Relaxed structures from a DFT study of Al(C2H5)Br2 adsorbed on Al-terminated γ-TiAl(110)

They can include metastable forms and reference structures, such as a clean host or a free molecule. Learned potentials proposed many of the starting structures, and made any amorphous part.

A slab (Al49Br2C2H5Ti36), relaxed in rev-vdW-DF2 with the first 48 atoms held:
94
Lattice="12.1905 0 0 -4.0635 11.2331 0 0 0 27.5" pbc="T T F"
Al 0 1.404 6
Al 4.064 1.404 6
Al 8.127 1.404 6
Al 0 4.212 6
Al 4.064 4.212 6
Al 8.127 4.212 6
Al 0 7.021 6
Al 4.064 7.021 6
Al 8.127 7.021 6
Al 0 9.829 6
Al 4.064 9.829 6
Al 8.127 9.829 6
Ti 2.032 0 7.404
Ti 6.095 0 7.404
Ti 10.159 0 7.404
Ti 2.032 2.808 7.404
Ti 6.095 2.808 7.404
Ti 10.159 2.808 7.404
Ti -2.032 5.617 7.404
Ti 2.032 5.617 7.404
Ti 6.095 5.617 7.404
Ti -2.032 8.425 7.404
Ti 2.032 8.425 7.404
Ti 6.095 8.425 7.404
Al 0 1.404 8.808
Al 4.064 1.404 8.808
Al 8.127 1.404 8.808
Al 0 4.212 8.808
Al 4.064 4.212 8.808
Al 8.127 4.212 8.808
Al 0 7.021 8.808
Al 4.064 7.021 8.808
Al 8.127 7.021 8.808
Al 0 9.829 8.808
Al 4.064 9.829 8.808
Al 8.127 9.829 8.808
Ti 2.032 0 10.212
Ti 6.095 0 10.212
Ti 10.159 0 10.212
Ti 2.032 2.808 10.212
Ti 6.095 2.808 10.212
Ti 10.159 2.808 10.212
Ti -2.032 5.617 10.212
Ti 2.032 5.617 10.212
Ti 6.095 5.617 10.212
Ti -2.032 8.425 10.212
Ti 2.032 8.425 10.212
Ti 6.095 8.425 10.212
Al 0.006 1.409 11.627
Al 4.06 1.407 11.631
Al 8.124 1.403 11.635
Al 8.125 4.199 11.629
Al 0.006 7.013 11.641
Al 4.057 7.013 11.637
Al 8.127 7.023 11.621
Al -0.002 9.824 11.635
Al 4.065 9.829 11.63
Al 8.129 9.836 11.628
Al 0.014 4.226 11.655
Al 4.053 4.223 11.652
Ti 2.032 0.013 13.036
Ti 10.162 0.005 13.036
Ti 6.131 5.608 13.03
Ti 10.118 5.61 13.032
Ti -2.055 8.427 13.037
Ti 2.034 8.419 13.041
Ti 6.114 8.429 13.034
Ti 2.029 11.222 13.043
Ti 2.04 2.83 13.074
Ti 6.074 2.807 13.057
Ti 10.175 2.811 13.053
Ti 2.036 5.62 13.179
Al 0.002 1.39 14.346
Al -0.057 7.043 14.34
Al 4.123 7.039 14.335
Al 4.083 9.83 14.345
Al 4.062 1.386 14.359
Al 8.126 1.404 14.362
Al 8.125 4.198 14.384
Al 8.123 7.02 14.37
Al -0.012 9.819 14.357
Al 8.127 9.836 14.356
Al -0.086 4.21 14.523
Al 4.144 4.211 14.536
Al 2.002 5.633 15.97
H 2.695 8.781 16.694
Br 0.134 4.041 16.989
Br 3.97 4.275 17.03
H 0.747 7.346 17.397
C 1.778 6.948 17.453
H 3.823 7.732 17.586
C 2.781 8.096 17.555
H 1.808 6.329 18.367
H 2.625 8.703 18.463

A slab (Al49Br2C2H5Ti36), relaxed in rev-vdW-DF2 with the first 48 atoms held:
94
Lattice="12.1905 0 0 -4.0635 11.2331 0 0 0 27.5" pbc="T T F"
Al 0 1.404 6
Al 4.064 1.404 6
Al 8.127 1.404 6
Al 0 4.212 6
Al 4.064 4.212 6
Al 8.127 4.212 6
Al 0 7.021 6
Al 4.064 7.021 6
Al 8.127 7.021 6
Al 0 9.829 6
Al 4.064 9.829 6
Al 8.127 9.829 6
Ti 2.032 0 7.404
Ti 6.095 0 7.404
Ti 10.159 0 7.404
Ti 2.032 2.808 7.404
Ti 6.095 2.808 7.404
Ti 10.159 2.808 7.404
Ti -2.032 5.617 7.404
Ti 2.032 5.617 7.404
Ti 6.095 5.617 7.404
Ti -2.032 8.425 7.404
Ti 2.032 8.425 7.404
Ti 6.095 8.425 7.404
Al 0 1.404 8.808
Al 4.064 1.404 8.808
Al 8.127 1.404 8.808
Al 0 4.212 8.808
Al 4.064 4.212 8.808
Al 8.127 4.212 8.808
Al 0 7.021 8.808
Al 4.064 7.021 8.808
Al 8.127 7.021 8.808
Al 0 9.829 8.808
Al 4.064 9.829 8.808
Al 8.127 9.829 8.808
Ti 2.032 0 10.212
Ti 6.095 0 10.212
Ti 10.159 0 10.212
Ti 2.032 2.808 10.212
Ti 6.095 2.808 10.212
Ti 10.159 2.808 10.212
Ti -2.032 5.617 10.212
Ti 2.032 5.617 10.212
Ti 6.095 5.617 10.212
Ti -2.032 8.425 10.212
Ti 2.032 8.425 10.212
Ti 6.095 8.425 10.212
Al 8.126 1.391 11.631
Al 0.005 4.205 11.637
Al 4.058 4.205 11.637
Al 8.127 4.214 11.623
Al -0.002 7.017 11.633
Al 4.064 7.02 11.634
Al 8.128 7.027 11.629
Al -0.004 9.831 11.63
Al 4.062 9.829 11.636
Al 8.132 9.834 11.63
Al 0.013 1.415 11.653
Al 4.053 1.415 11.653
Ti 6.131 2.801 13.033
Ti 10.122 2.8 13.032
Ti 2.032 5.611 13.038
Ti 6.114 5.62 13.037
Ti 10.14 5.618 13.037
Ti -2.031 8.437 13.036
Ti 2.03 8.415 13.042
Ti 6.096 8.429 13.04
Ti 2.036 0.019 13.072
Ti 6.073 0 13.057
Ti 10.177 0.002 13.058
Ti 2.033 2.809 13.172
Al -0.053 4.232 14.332
Al 4.117 4.232 14.332
Al 8.125 1.391 14.385
Al 8.127 4.211 14.37
Al -0.012 7.012 14.355
Al 4.074 7.019 14.357
Al 8.129 7.027 14.356
Al -0.001 9.81 14.354
Al 4.061 9.83 14.362
Al 8.13 9.816 14.352
Al -0.076 1.403 14.527
Al 4.141 1.401 14.527
Al 2.036 2.825 15.978
Br 0.129 1.395 17.022
Br 3.931 1.378 17.023
H 1.201 4.97 17.039
H 2.955 4.921 17.07
C 2.056 4.316 17.302
C 2.025 3.96 18.789
H 2.882 3.33 19.07
H 1.112 3.403 19.053
H 2.054 4.86 19.423

A slab (Al49Br2C2H5Ti36), relaxed in rev-vdW-DF2 with the first 48 atoms held:
94
Lattice="12.1905 0 0 -4.0635 11.2331 0 0 0 27.5" pbc="T T F"
Al 0 1.404 6
Al 4.064 1.404 6
Al 8.127 1.404 6
Al 0 4.212 6
Al 4.064 4.212 6
Al 8.127 4.212 6
Al 0 7.021 6
Al 4.064 7.021 6
Al 8.127 7.021 6
Al 0 9.829 6
Al 4.064 9.829 6
Al 8.127 9.829 6
Ti 2.032 0 7.404
Ti 6.095 0 7.404
Ti 10.159 0 7.404
Ti 2.032 2.808 7.404
Ti 6.095 2.808 7.404
Ti 10.159 2.808 7.404
Ti -2.032 5.617 7.404
Ti 2.032 5.617 7.404
Ti 6.095 5.617 7.404
Ti -2.032 8.425 7.404
Ti 2.032 8.425 7.404
Ti 6.095 8.425 7.404
Al 0 1.404 8.808
Al 4.064 1.404 8.808
Al 8.127 1.404 8.808
Al 0 4.212 8.808
Al 4.064 4.212 8.808
Al 8.127 4.212 8.808
Al 0 7.021 8.808
Al 4.064 7.021 8.808
Al 8.127 7.021 8.808
Al 0 9.829 8.808
Al 4.064 9.829 8.808
Al 8.127 9.829 8.808
Ti 2.032 0 10.212
Ti 6.095 0 10.212
Ti 10.159 0 10.212
Ti 2.032 2.808 10.212
Ti 6.095 2.808 10.212
Ti 10.159 2.808 10.212
Ti -2.032 5.617 10.212
Ti 2.032 5.617 10.212
Ti 6.095 5.617 10.212
Ti -2.032 8.425 10.212
Ti 2.032 8.425 10.212
Ti 6.095 8.425 10.212
Al -0.002 1.391 11.63
Al -0.001 4.215 11.621
Al 4.069 4.205 11.641
Al 8.121 4.205 11.637
Al 0.002 7.028 11.628
Al 4.061 7.016 11.635
Al 8.128 7.021 11.63
Al 0.006 9.834 11.627
Al 4.06 9.832 11.632
Al 8.124 9.829 11.636
Al 4.077 1.418 11.654
Al 8.117 1.415 11.652
Ti 1.991 2.803 13.032
Ti 10.194 2.8 13.031
Ti -2.013 5.621 13.034
Ti 2.008 5.619 13.037
Ti 6.097 5.611 13.04
Ti -2.028 8.431 13.036
Ti 2.032 8.438 13.036
Ti 6.093 8.414 13.043
Ti 2.048 0.003 13.053
Ti 6.104 0.022 13.074
Ti 10.137 -0.001 13.057
Ti 6.099 2.813 13.178
Al 4.006 4.235 14.34
Al 8.186 4.232 14.335
Al 8.146 7.022 14.345
Al 0.002 9.815 14.346
Al -0.002 1.39 14.384
Al -0.004 4.212 14.37
Al 0 7.028 14.356
Al 4.051 7.012 14.357
Al 4.062 9.812 14.36
Al 8.126 9.829 14.362
Al 3.978 1.402 14.523
Al 8.206 1.403 14.536
Al 6.063 2.83 15.969
H 6.721 5.988 16.681
Br 4.199 1.232 16.989
Br 8.032 1.479 17.031
C 5.825 4.149 17.448
H 4.789 4.534 17.39
C 6.814 5.31 17.546
H 7.859 4.959 17.582
H 5.861 3.534 18.365
H 6.647 5.92 18.45

A slab (Al49Br2C2H5Ti36), relaxed in rev-vdW-DF2 with the first 48 atoms held:
94
Lattice="12.1905 0 0 -4.0635 11.2331 0 0 0 27.5" pbc="T T F"
Al 0 1.404 6
Al 4.064 1.404 6
Al 8.127 1.404 6
Al 0 4.212 6
Al 4.064 4.212 6
Al 8.127 4.212 6
Al 0 7.021 6
Al 4.064 7.021 6
Al 8.127 7.021 6
Al 0 9.829 6
Al 4.064 9.829 6
Al 8.127 9.829 6
Ti 2.032 0 7.404
Ti 6.095 0 7.404
Ti 10.159 0 7.404
Ti 2.032 2.808 7.404
Ti 6.095 2.808 7.404
Ti 10.159 2.808 7.404
Ti -2.032 5.617 7.404
Ti 2.032 5.617 7.404
Ti 6.095 5.617 7.404
Ti -2.032 8.425 7.404
Ti 2.032 8.425 7.404
Ti 6.095 8.425 7.404
Al 0 1.404 8.808
Al 4.064 1.404 8.808
Al 8.127 1.404 8.808
Al 0 4.212 8.808
Al 4.064 4.212 8.808
Al 8.127 4.212 8.808
Al 0 7.021 8.808
Al 4.064 7.021 8.808
Al 8.127 7.021 8.808
Al 0 9.829 8.808
Al 4.064 9.829 8.808
Al 8.127 9.829 8.808
Ti 2.032 0 10.212
Ti 6.095 0 10.212
Ti 10.159 0 10.212
Ti 2.032 2.808 10.212
Ti 6.095 2.808 10.212
Ti 10.159 2.808 10.212
Ti -2.032 5.617 10.212
Ti 2.032 5.617 10.212
Ti 6.095 5.617 10.212
Ti -2.032 8.425 10.212
Ti 2.032 8.425 10.212
Ti 6.095 8.425 10.212
Al 0.001 1.411 11.628
Al 4.06 1.402 11.629
Al 8.128 1.401 11.635
Al 0.004 4.22 11.631
Al 4.059 4.214 11.627
Al 8.125 4.211 11.636
Al 8.126 7.007 11.63
Al 0.006 9.821 11.637
Al 4.058 9.822 11.641
Al 8.128 9.831 11.621
Al 0.012 7.032 11.653
Al 4.053 7.033 11.653
Ti 2.013 0.003 13.034
Ti 10.182 0.004 13.038
Ti 2.031 2.823 13.033
Ti 6.092 2.796 13.041
Ti 10.161 2.813 13.04
Ti -2.069 8.415 13.03
Ti 6.135 8.419 13.033
Ti 2.03 11.227 13.04
Ti -2.015 5.618 13.059
Ti 2.033 5.64 13.073
Ti 6.074 5.615 13.052
Ti 2.031 8.429 13.178
Al 4.042 1.398 14.343
Al 4.063 4.191 14.35
Al -0.059 9.847 14.335
Al 4.122 9.852 14.341
Al 0.004 1.412 14.357
Al 8.138 1.401 14.359
Al 0.003 4.203 14.355
Al 8.122 4.211 14.362
Al 8.124 7.006 14.384
Al 8.131 9.828 14.37
Al -0.078 7.022 14.534
Al 4.151 7.016 14.524
Al 2.065 8.444 15.972
H 5.425 0.36 16.697
Br 3.932 6.853 16.992
Br 0.1 7.087 17.03
H 3.321 10.168 17.387
C 2.293 9.764 17.451
H 0.244 10.539 17.596
C 1.284 10.907 17.559
H 2.272 9.146 18.366
H 5.506 0.282 18.465

A slab (Al49Br2C2H5Ti36), relaxed in rev-vdW-DF2 with the first 48 atoms held:
94
Lattice="12.1905 0 0 -4.0635 11.2331 0 0 0 27.5" pbc="T T F"
Al 0 1.404 6
Al 4.064 1.404 6
Al 8.127 1.404 6
Al 0 4.212 6
Al 4.064 4.212 6
Al 8.127 4.212 6
Al 0 7.021 6
Al 4.064 7.021 6
Al 8.127 7.021 6
Al 0 9.829 6
Al 4.064 9.829 6
Al 8.127 9.829 6
Ti 2.032 0 7.404
Ti 6.095 0 7.404
Ti 10.159 0 7.404
Ti 2.032 2.808 7.404
Ti 6.095 2.808 7.404
Ti 10.159 2.808 7.404
Ti -2.032 5.617 7.404
Ti 2.032 5.617 7.404
Ti 6.095 5.617 7.404
Ti -2.032 8.425 7.404
Ti 2.032 8.425 7.404
Ti 6.095 8.425 7.404
Al 0 1.404 8.808
Al 4.064 1.404 8.808
Al 8.127 1.404 8.808
Al 0 4.212 8.808
Al 4.064 4.212 8.808
Al 8.127 4.212 8.808
Al 0 7.021 8.808
Al 4.064 7.021 8.808
Al 8.127 7.021 8.808
Al 0 9.829 8.808
Al 4.064 9.829 8.808
Al 8.127 9.829 8.808
Ti 2.032 0 10.212
Ti 6.095 0 10.212
Ti 10.159 0 10.212
Ti 2.032 2.808 10.212
Ti 6.095 2.808 10.212
Ti 10.159 2.808 10.212
Ti -2.032 5.617 10.212
Ti 2.032 5.617 10.212
Ti 6.095 5.617 10.212
Ti -2.032 8.425 10.212
Ti 2.032 8.425 10.212
Ti 6.095 8.425 10.212
Al 0.005 1.41 11.631
Al 4.06 1.406 11.629
Al 8.125 1.404 11.636
Al 8.126 4.2 11.63
Al 0.005 7.013 11.637
Al 4.058 7.013 11.636
Al 8.127 7.023 11.623
Al -0.002 9.826 11.633
Al 4.064 9.828 11.634
Al 8.128 9.836 11.629
Al 0.012 4.223 11.654
Al 4.053 4.223 11.653
Ti 2.033 0.013 13.036
Ti 10.16 0.004 13.04
Ti 6.132 5.61 13.033
Ti 10.122 5.608 13.032
Ti -2.05 8.427 13.037
Ti 2.032 8.418 13.039
Ti 6.114 8.429 13.037
Ti 2.029 11.223 13.042
Ti 2.036 2.828 13.073
Ti 6.074 2.808 13.056
Ti 10.175 2.81 13.058
Ti 2.034 5.617 13.173
Al -0.054 7.039 14.333
Al 4.118 7.04 14.333
Al 0.002 1.392 14.353
Al 4.064 1.385 14.355
Al 8.123 1.404 14.363
Al 8.124 4.199 14.385
Al 8.127 7.02 14.37
Al -0.012 9.82 14.355
Al 4.074 9.826 14.357
Al 8.129 9.836 14.357
Al -0.076 4.212 14.526
Al 4.144 4.21 14.528
Al 2.038 5.636 15.975
Br 0.128 4.218 17.023
Br 3.936 4.176 17.019
H 1.311 7.843 17.014
H 3.054 7.661 17.099
C 2.104 7.125 17.3
C 2.002 6.771 18.784
H 1.039 6.293 19.019
H 2.796 6.074 19.09
H 2.088 7.666 19.422
